Relaxed surfaces of AgLiGa2S4 (I-4)

Miller indices refer to the conventional cell with roughly a = 5.7 Å, c = 10.2 Å. A slab's termination, or an adsorbate's site, needn't be the most stable one. Unless it was free, the lattice is the bulk crystal's, which may come from another functional.

A (101) slab (3 Ag, 6 Ga, 3 Li and 12 S atoms), relaxed in r2SCAN+rVV10 with the first 8 atoms held:
24
Lattice="5.6475 0 0 -2.8238 5.86 0 0 0 28.503" pbc="T T F"
Ag 2.824 3.139 12.149
S 1.244 1.269 12.785
Li 0 5.388 13.386
S -1.365 3.544 14.174
Ga 0 1.778 14.623
S 1.58 5.813 15.178
Ga 2.824 4.028 15.86
S 1.365 2.345 16.354
S 0.915 3.893 7.589
Ag 2.693 5.342 7.968
Li 2.603 2.434 8.508
S 1.546 0.455 9.29
Ga 0.08 4.435 9.581
S -1.262 2.669 10.202
Ga -0.024 0.892 10.928
S 1.36 5.048 11.393
Ag 2.883 0.451 17.168
S -1.584 4.441 17.707
Li 0.071 2.842 18.371
S 4.462 0.901 19.1
Ga 2.883 4.855 19.63
Ga 2.54 1.19 20.17
S 1.541 3.159 20.285
S -1.253 5.387 21.196

A (100) slab (4 Ag, 8 Ga, 4 Li and 16 S atoms), relaxed in r2SCAN+rVV10:
32
Lattice="5.6475 0 0 0 10.2695 0 0 0 25.7882" pbc="T T F"
S 4.538 4.198 7.106
S 1.241 1.351 7.439
Li 0.052 5.776 8.379
Ga 5.439 2.734 8.462
Ag 2.99 4.716 8.886
Ga 2.349 0.505 9.099
S 1.565 8.83 9.86
S 4.117 1.503 9.998
S 1.071 3.957 10.115
S 4.287 6.583 10.273
Ag 0.108 0.043 11.285
Li 2.779 2.855 11.535
Ga 2.824 7.831 11.478
Ga 5.622 5.325 11.589
S 1.416 6.596 12.808
S 4.089 9.129 12.839
S 4.382 3.995 12.949
S 1.407 1.461 12.98
Ga 2.849 0.19 14.199
Ga 0 2.696 14.31
Li 0.045 7.99 14.253
Ag 2.716 5.178 14.503
S 4.185 1.448 15.515
S 1.753 9.091 15.673
S 4.354 6.638 15.79
S 1.259 3.696 15.929
Ga 0.475 5.64 16.689
Ag 5.481 9.85 16.902
Ga 3.032 7.868 17.327
Li 2.771 0.641 17.409
S 1.582 6.485 18.349
S 3.933 9.332 18.683

A (101) slab (3 Ag, 6 Ga, 3 Li and 12 S atoms), relaxed in r2SCAN+rVV10 with the first 8 atoms held:
24
Lattice="5.6475 0 0 -2.8238 5.86 0 0 0 28.4571" pbc="T T F"
S -1.365 3.544 12.149
Ga 0 1.778 12.597
S 1.58 5.813 13.152
Ga 2.824 4.028 13.834
S 1.365 2.345 14.329
Ag 2.824 0.417 15.071
S -1.58 4.408 15.708
Li 0 2.667 16.308
S 1.354 0.312 7.176
S 4.334 2.582 8.029
Ga -0.387 4.581 8.194
Ga -0.034 0.895 8.837
S 1.37 5.007 9.482
Ag 2.906 3.044 10.061
S 1.209 1.266 10.739
Li -0.023 5.427 11.427
S 4.271 0.839 17.1
Ga 2.813 4.944 17.534
S 1.602 3.093 18.109
Ga 2.894 1.333 18.874
S -1.411 5.459 19.242
Ag -0.285 3.186 19.659
Li -0.036 0.393 20.876
S 3.786 1.759 20.866

A (110) slab (3 Ag, 6 Ga, 3 Li and 12 S atoms), relaxed in r2SCAN+rVV10 with the first 8 atoms held:
24
Lattice="6.5048 0 0 -1.6016 6.3046 0 0 0 24.6211" pbc="T T F"
S 0.268 2.513 11.193
Ag 0 0 11.279
Ga 2.452 3.152 11.279
S 2.533 5.426 11.365
S 3.45 2.267 13.124
Ga 3.252 0 13.276
Li -0.801 3.152 13.276
S -0.498 5.555 13.428
S 2.621 5.76 6.961
S 0.056 2.306 7.355
Ga 6.089 0.15 7.729
Ag 2.265 3.487 7.698
S -0.584 5.432 9.107
Li 1.681 6.271 9.147
Ga -0.797 3.16 9.272
S 3.582 2.356 9.473
S 2.747 5.622 15.148
Ga 0.008 0.035 15.279
S 0.211 2.312 15.323
Ag 2.707 3.045 15.488
Ga 5.261 3.261 16.761
Li 3.151 0.073 17.093
S -0.752 5.415 17.172
S 3.582 2.332 17.721

A (102) slab (6 Ag, 12 Ga, 6 Li and 24 S atoms), relaxed in r2SCAN+rVV10 with the first 16 atoms held:
48
Lattice="5.6475 0 0 0 15.2657 0 0 0 24.124" pbc="T T F"
S 1.365 3.429 10.999
S 1.58 7.092 11.01
Ag 2.824 1.365 11.077
Ga 2.824 5.181 11.077
Ga 2.824 8.998 11.077
Li 2.824 12.814 11.077
S 1.244 14.656 11.073
S 1.458 10.814 11.225
S 4.189 8.973 12.899
S 4.404 12.635 12.91
Li 0 3.092 12.977
S 4.068 4.934 12.973
Ag 0 6.908 12.977
Ga 0 10.725 12.977
Ga 0 14.541 12.977
S 4.282 1.092 13.125
S 1.688 11.261 6.913
S 1.271 7.643 6.969
S 1.1 3.505 7.128
S 1.344 14.9 7.358
Li 2.606 1.771 7.491
Ag 2.374 5.553 7.677
Ga 2.413 9.268 7.714
Ga 2.515 13.103 7.821
Li 0.021 7.204 8.996
Ag 0.225 11.077 9.009
S 4.38 1.571 9.117
Ga 0.092 3.478 9.062
S 4.273 13.076 9.148
S 4.097 9.194 9.185
Ga 5.629 14.994 9.201
S 4.273 5.267 9.318
S 1.583 2.885 14.793
S 1.39 14.469 14.785
Ga 2.827 4.735 14.881
Li 2.812 8.744 14.916
S 1.261 10.561 14.86
Ga 2.898 0.949 14.991
S 1.574 6.705 14.977
Ag 3.065 12.53 15.108
Ga 5.306 6.712 16.061
Ag 5.35 2.558 16.321
Ga 5.244 10.558 16.353
Li 5.401 14.309 16.632
S 4.225 4.895 16.67
S 4.338 8.553 16.833
S 3.839 0.789 16.964
S 4.309 12.238 17.257
